Relaxed structures: Pm-3m CsPbCl3(100) on I-4 ZnGa2Se4(001)

2 cells of CsPbCl3(100) on 2 of ZnGa2Se4(001), with [01-1] along [110]; the film is strained by −1.6% and −1.6% in the plane and +0.8% along its normal. The learned potential PET-MAD placed the film on the substrate, for up to three pairs of terminations. DFT then relaxed up to 6 Å on each side of the interface, with the rest of the substrate held and the rest of the film rigid, and the same atoms of each slab alone.

The interface (24 Cl, 8 Cs, 16 Ga, 8 Pb, 32 Se and 8 Zn atoms), relaxed in r2SCAN+rVV10:
96
Lattice="5.5327 5.5327 0 -5.5327 5.5327 0 0 0 56" pbc="T T F"
Se -1.378 4.205 7.12
Se -4.153 6.859 7.122
Ga 2.783 5.561 7.205
Se 1.196 7.089 7.316
Se -1.2 9.527 7.317
Zn 2.554 2.568 8.735
Zn -2.559 2.982 8.741
Ga -0.213 5.385 8.719
Ga -5.312 5.685 8.725
Se 4.109 6.813 10.146
Se -4.074 4.233 10.204
Se 1.421 4.256 10.15
Se -1.457 6.838 10.191
Ga -0.002 8.298 11.449
Ga 0 2.767 11.455
Se -1.472 4.204 12.71
Se 4.061 4.203 12.71
Se -4.061 6.862 12.71
Se 1.472 6.862 12.71
Zn 0 0 14.159
Ga -2.766 2.766 14.159
Ga 2.766 2.766 14.159
Zn 0 5.533 14.159
Se -1.329 1.472 15.608
Se 1.329 4.061 15.608
Se -1.329 7.004 15.608
Se 1.329 9.594 15.608
Ga -2.766 5.533 16.878
Ga 2.766 5.533 16.878
Se 1.295 1.437 18.148
Se -1.295 4.096 18.148
Se 1.295 6.97 18.148
Se -1.295 9.628 18.148
Ga 0 0 19.597
Zn -2.766 2.766 19.597
Zn 2.766 2.766 19.597
Ga 0 5.533 19.597
Se -4.096 4.238 21.046
Se 1.437 4.238 21.046
Se -1.437 6.827 21.046
Se 4.096 6.827 21.046
Ga -0.002 2.755 22.31
Ga -0.008 8.307 22.33
Se -1.447 4.229 23.582
Se 4.099 4.252 23.599
Se -4.036 6.857 23.564
Se 1.516 6.93 23.603
Ga 2.649 2.896 25.009
Zn 0.203 5.369 25.01
Zn -0.009 0.129 25.066
Ga -2.647 2.765 25.072
Se -1.162 7.114 26.188
Se 3.814 6.627 26.456
Se 1.347 4.01 26.604
Se -4.029 4.242 26.624
Ga -2.47 5.774 27.587
Pb -0.484 2.258 28.753
Cl -0.907 5.073 29.1
Pb -0.097 8.181 29.078
Cl -3.225 7.196 29.186
Cl 5.002 5.16 29.902
Cl 2.425 7.887 29.949
Cl -0.081 2.661 31.833
Cl -0.627 7.648 31.776
Cs -3.141 5.159 32.158
Cs 2.343 5.158 32.178
Pb -0.365 2.414 34.64
Cl 2.401 2.414 34.64
Cl -0.365 5.18 34.64
Cl 5.168 5.18 34.64
Pb -0.365 7.947 34.64
Cl 2.401 7.947 34.64
Cl -0.365 2.414 37.473
Cs -3.131 5.18 37.473
Cs 2.401 5.18 37.473
Cl -0.365 7.947 37.473
Pb -0.365 2.414 40.307
Cl 2.401 2.414 40.307
Cl -0.365 5.18 40.307
Cl 5.168 5.18 40.307
Pb -0.365 7.947 40.307
Cl 2.401 7.947 40.307
Cl -0.365 2.414 43.14
Cs -3.131 5.18 43.14
Cs 2.401 5.18 43.14
Cl -0.365 7.947 43.14
Cl 2.396 2.4 45.93
Cl -0.383 5.185 45.922
Cl 5.149 5.185 45.922
Cl 2.396 7.933 45.93
Pb -0.373 2.419 46.075
Pb -0.373 7.952 46.075
Cs -3.137 5.18 48.341
Cs 2.395 5.18 48.341
Cl -0.396 2.406 48.866
Cl -0.396 7.938 48.866

The strained slab of Pm-3m CsPbCl3(100) alone (24 Cl, 8 Cs and 8 Pb atoms), relaxed in r2SCAN+rVV10:
40
Lattice="5.5327 5.5327 0 -5.5327 5.5327 0 0 0 33.6" pbc="T T F"
Pb -1.077 5.14 6.922
Pb 4.459 5.139 6.922
Cl -1.074 2.374 7.342
Cl 1.69 5.138 7.335
Cl -3.84 5.141 7.363
Cl -1.071 7.904 7.355
Cl -1.066 5.133 9.612
Cl 4.445 5.143 9.613
Cs 1.696 2.383 9.692
Cs 1.7 7.905 9.689
Cl -1.074 2.38 12.482
Cl -3.84 5.146 12.482
Pb -1.074 5.146 12.482
Cl 1.693 5.146 12.482
Pb 4.459 5.146 12.482
Cl -1.074 7.912 12.482
Cs 1.693 2.38 15.316
Cl -1.074 5.146 15.316
Cl 4.459 5.146 15.316
Cs 1.693 7.912 15.316
Cl -1.074 2.38 18.149
Cl -3.84 5.146 18.149
Pb -1.074 5.146 18.149
Cl 1.693 5.146 18.149
Pb 4.459 5.146 18.149
Cl -1.074 7.912 18.149
Cs 1.693 2.38 20.983
Cl -1.074 5.146 20.983
Cl 4.459 5.146 20.983
Cs 1.693 7.912 20.983
Cl -1.092 2.384 23.765
Cl -3.845 5.132 23.773
Cl 1.688 5.132 23.773
Cl -1.092 7.917 23.765
Pb -1.081 5.151 23.917
Pb 4.451 5.151 23.917
Cs 1.687 2.379 26.183
Cs 1.687 7.912 26.183
Cl -1.105 5.138 26.709
Cl 4.428 5.138 26.709

The interface (24 Cl, 8 Cs, 16 Ga, 8 Pb, 32 Se and 8 Zn atoms), relaxed in r2SCAN+rVV10:
96
Lattice="5.5327 5.5327 0 -5.5327 5.5327 0 0 0 56" pbc="T T F"
Se -1.378 4.205 6.971
Se -4.153 6.859 6.972
Ga 2.783 5.561 7.055
Se 1.196 7.089 7.167
Se -1.2 9.527 7.168
Zn 2.554 2.568 8.586
Zn -2.559 2.982 8.592
Ga -0.213 5.385 8.569
Ga -5.312 5.685 8.576
Se 1.421 4.256 10.001
Se -1.457 6.838 10.042
Se 4.109 6.813 9.997
Se -4.074 4.233 10.054
Ga 0 2.767 11.306
Ga -0.002 8.298 11.299
Se -1.472 4.204 12.56
Se 4.061 4.203 12.56
Se -4.061 6.862 12.56
Se 1.472 6.862 12.56
Zn 0 0 14.009
Ga -2.766 2.766 14.009
Ga 2.766 2.766 14.009
Zn 0 5.533 14.009
Se -1.329 1.472 15.458
Se 1.329 4.061 15.458
Se -1.329 7.004 15.458
Se 1.329 9.594 15.458
Ga -2.766 5.533 16.728
Ga 2.766 5.533 16.728
Se 1.295 1.437 17.998
Se -1.295 4.096 17.998
Se 1.295 6.97 17.998
Se -1.295 9.628 17.998
Ga 0 0 19.447
Zn -2.766 2.766 19.447
Zn 2.766 2.766 19.447
Ga 0 5.533 19.447
Se -4.096 4.238 20.896
Se 1.437 4.238 20.896
Se -1.437 6.827 20.896
Se 4.096 6.827 20.896
Ga 0.008 2.758 22.172
Ga -0.03 8.327 22.177
Se 1.474 6.779 23.288
Se -1.464 4.241 23.369
Se -4.045 6.859 23.482
Se 4.125 4.166 23.636
Ga 2.619 8.296 24.676
Zn 0.234 5.332 24.853
Zn -0.047 0.259 25.033
Ga -2.763 8.226 25.044
Se 1.256 9.582 26.304
Se -1.541 1.852 26.418
Se -1.24 6.666 26.389
Se 1.621 4.182 26.451
Ga -1.952 4.391 26.895
Cl -1.598 4.297 29.143
Cs 1.26 1.576 29.182
Cl 4.37 4.459 29.235
Cs 1.452 6.836 29.187
Cl 1.404 3.744 31.916
Pb 4.228 4.394 31.933
Cl -0.607 7.139 32.05
Cl -4.082 5.156 32.143
Cl 3.522 7.184 32.054
Pb -1.358 4.412 32.157
Cs 1.444 1.698 34.908
Cl -1.323 4.464 34.908
Cl 4.21 4.464 34.908
Cs 1.444 7.23 34.908
Cl -1.323 1.698 37.742
Cl -4.089 4.464 37.742
Pb -1.323 4.464 37.742
Cl 1.444 4.464 37.742
Pb 4.21 4.464 37.742
Cl -1.323 7.23 37.742
Cs 1.444 1.698 40.575
Cl -1.323 4.464 40.575
Cl 4.21 4.464 40.575
Cs 1.444 7.23 40.575
Cl -1.323 1.698 43.409
Cl -4.089 4.464 43.409
Pb -1.323 4.464 43.409
Cl 1.444 4.464 43.409
Pb 4.21 4.464 43.409
Cl -1.323 7.23 43.409
Cs 1.443 1.691 46.196
Cs 1.443 7.223 46.196
Cl -1.326 4.457 46.288
Cl 4.207 4.457 46.288
Cl -1.328 1.691 48.551
Cl -4.096 4.452 48.55
Cl 1.436 4.452 48.55
Cl -1.328 7.223 48.551
Pb -1.334 4.457 48.995
Pb 4.199 4.457 48.995

The strained slab of Pm-3m CsPbCl3(100) alone (24 Cl, 8 Cs and 8 Pb atoms), relaxed in r2SCAN+rVV10:
40
Lattice="5.5327 5.5327 0 -5.5327 5.5327 0 0 0 33.6" pbc="T T F"
Cl 4.276 4.357 6.892
Cl -1.405 4.572 6.896
Cs 1.62 1.763 7.143
Cs 1.551 7.328 7.142
Cl -0.622 1.721 9.697
Pb -1.285 4.492 9.72
Pb 4.26 4.481 9.717
Cl 1.488 5.135 9.728
Cl 1.489 9.355 9.846
Cl -1.93 7.253 9.875
Cs 1.451 1.695 12.634
Cl -1.315 4.462 12.634
Cl 4.217 4.462 12.634
Cs 1.451 7.228 12.634
Cl -1.315 1.695 15.468
Cl -4.082 4.462 15.468
Pb -1.315 4.462 15.468
Cl 1.451 4.462 15.468
Pb 4.217 4.462 15.468
Cl -1.315 7.228 15.468
Cs 1.451 1.695 18.302
Cl -1.315 4.462 18.302
Cl 4.217 4.462 18.302
Cs 1.451 7.228 18.302
Cl -1.315 1.695 21.135
Cl -4.082 4.462 21.135
Pb -1.315 4.462 21.135
Cl 1.451 4.462 21.135
Pb 4.217 4.462 21.135
Cl -1.315 7.228 21.135
Cs 1.45 1.688 23.923
Cs 1.45 7.221 23.923
Cl -1.319 4.455 24.015
Cl 4.214 4.455 24.015
Cl -1.32 1.688 26.278
Cl -4.089 4.45 26.277
Cl 1.444 4.45 26.277
Cl -1.32 7.221 26.278
Pb -1.326 4.454 26.721
Pb 4.206 4.454 26.721

The interface (24 Cl, 8 Cs, 16 Ga, 8 Pb, 32 Se and 8 Zn atoms), relaxed in r2SCAN+rVV10:
96
Lattice="5.5327 5.5327 0 -5.5327 5.5327 0 0 0 56" pbc="T T F"
Se -4.54 4.588 7.003
Se 2.216 3.913 7.056
Se -0.997 6.466 7.147
Se -1.926 2.103 7.172
Zn 0.11 1.184 7.667
Ga -1.083 8.781 7.679
Ga 2.524 5.883 8.314
Ga -2.643 5.353 8.483
Se -1.266 3.979 9.944
Se -4.093 6.89 9.87
Se 4.04 4.359 9.954
Se 1.175 7.044 9.968
Ga -0.041 5.501 11.346
Zn 2.789 2.804 11.38
Ga -5.482 5.553 11.376
Zn 2.745 8.27 11.36
Se -4.096 4.238 12.812
Se 1.437 4.238 12.812
Se -1.437 6.827 12.812
Se 4.096 6.827 12.812
Ga 0 2.766 14.082
Ga 0 8.299 14.082
Se -1.472 4.204 15.352
Se 4.061 4.203 15.352
Se -4.061 6.862 15.352
Se 1.472 6.862 15.352
Zn 0 0 16.801
Ga -2.766 2.766 16.801
Ga 2.766 2.766 16.801
Zn 0 5.533 16.801
Se -1.329 1.472 18.25
Se 1.329 4.061 18.25
Se -1.329 7.004 18.25
Se 1.329 9.594 18.25
Ga -2.766 5.533 19.52
Ga 2.766 5.533 19.52
Se 1.295 1.437 20.79
Se -1.295 4.096 20.79
Se 1.295 6.97 20.79
Se -1.295 9.628 20.79
Zn -2.782 2.788 22.225
Ga 5.522 5.536 22.227
Ga 0.007 5.52 22.25
Zn -2.747 8.285 22.251
Se 4.001 6.764 23.649
Se 1.427 4.197 23.706
Se -4.021 4.34 23.687
Se -1.344 6.893 23.711
Ga 0.002 2.615 24.848
Ga 0.067 8.461 24.981
Se -1.288 4.238 26.24
Se 3.901 3.994 26.25
Se 1.328 7.003 26.498
Se 0.972 1.333 26.604
Pb -1.702 6.993 27.514
Ga -2.913 3.095 27.568
Zn 0.367 3.272 27.841
Cl -3.788 4.602 29.018
Pb 4.384 4.901 29.02
Cl -1.546 2.347 29.282
Cl 1.463 4.512 29.321
Cl -1.087 7.918 30.081
Cl 4.561 5.479 31.864
Cl -1.165 4.91 32.012
Cs 1.624 2.424 32.327
Cs 1.745 7.973 32.281
Cl -1.09 2.389 34.746
Cl -3.857 5.155 34.746
Pb -1.09 5.155 34.746
Cl 1.676 5.155 34.746
Pb 4.442 5.155 34.746
Cl -1.09 7.922 34.746
Cs 1.676 2.389 37.58
Cl -1.09 5.155 37.58
Cl 4.442 5.155 37.58
Cs 1.676 7.922 37.58
Cl -1.09 2.389 40.414
Cl -3.857 5.155 40.414
Pb -1.09 5.155 40.414
Cl 1.676 5.155 40.414
Pb 4.442 5.155 40.414
Cl -1.09 7.922 40.414
Cs 1.676 2.389 43.247
Cl -1.09 5.155 43.247
Cl 4.442 5.155 43.247
Cs 1.676 7.922 43.247
Cl -1.109 2.393 46.029
Cl -3.862 5.141 46.037
Cl 1.671 5.141 46.037
Cl -1.109 7.926 46.029
Pb -1.098 5.16 46.181
Pb 4.434 5.16 46.181
Cs 1.67 2.389 48.447
Cs 1.67 7.921 48.447
Cl -1.122 5.147 48.973
Cl 4.411 5.147 48.973
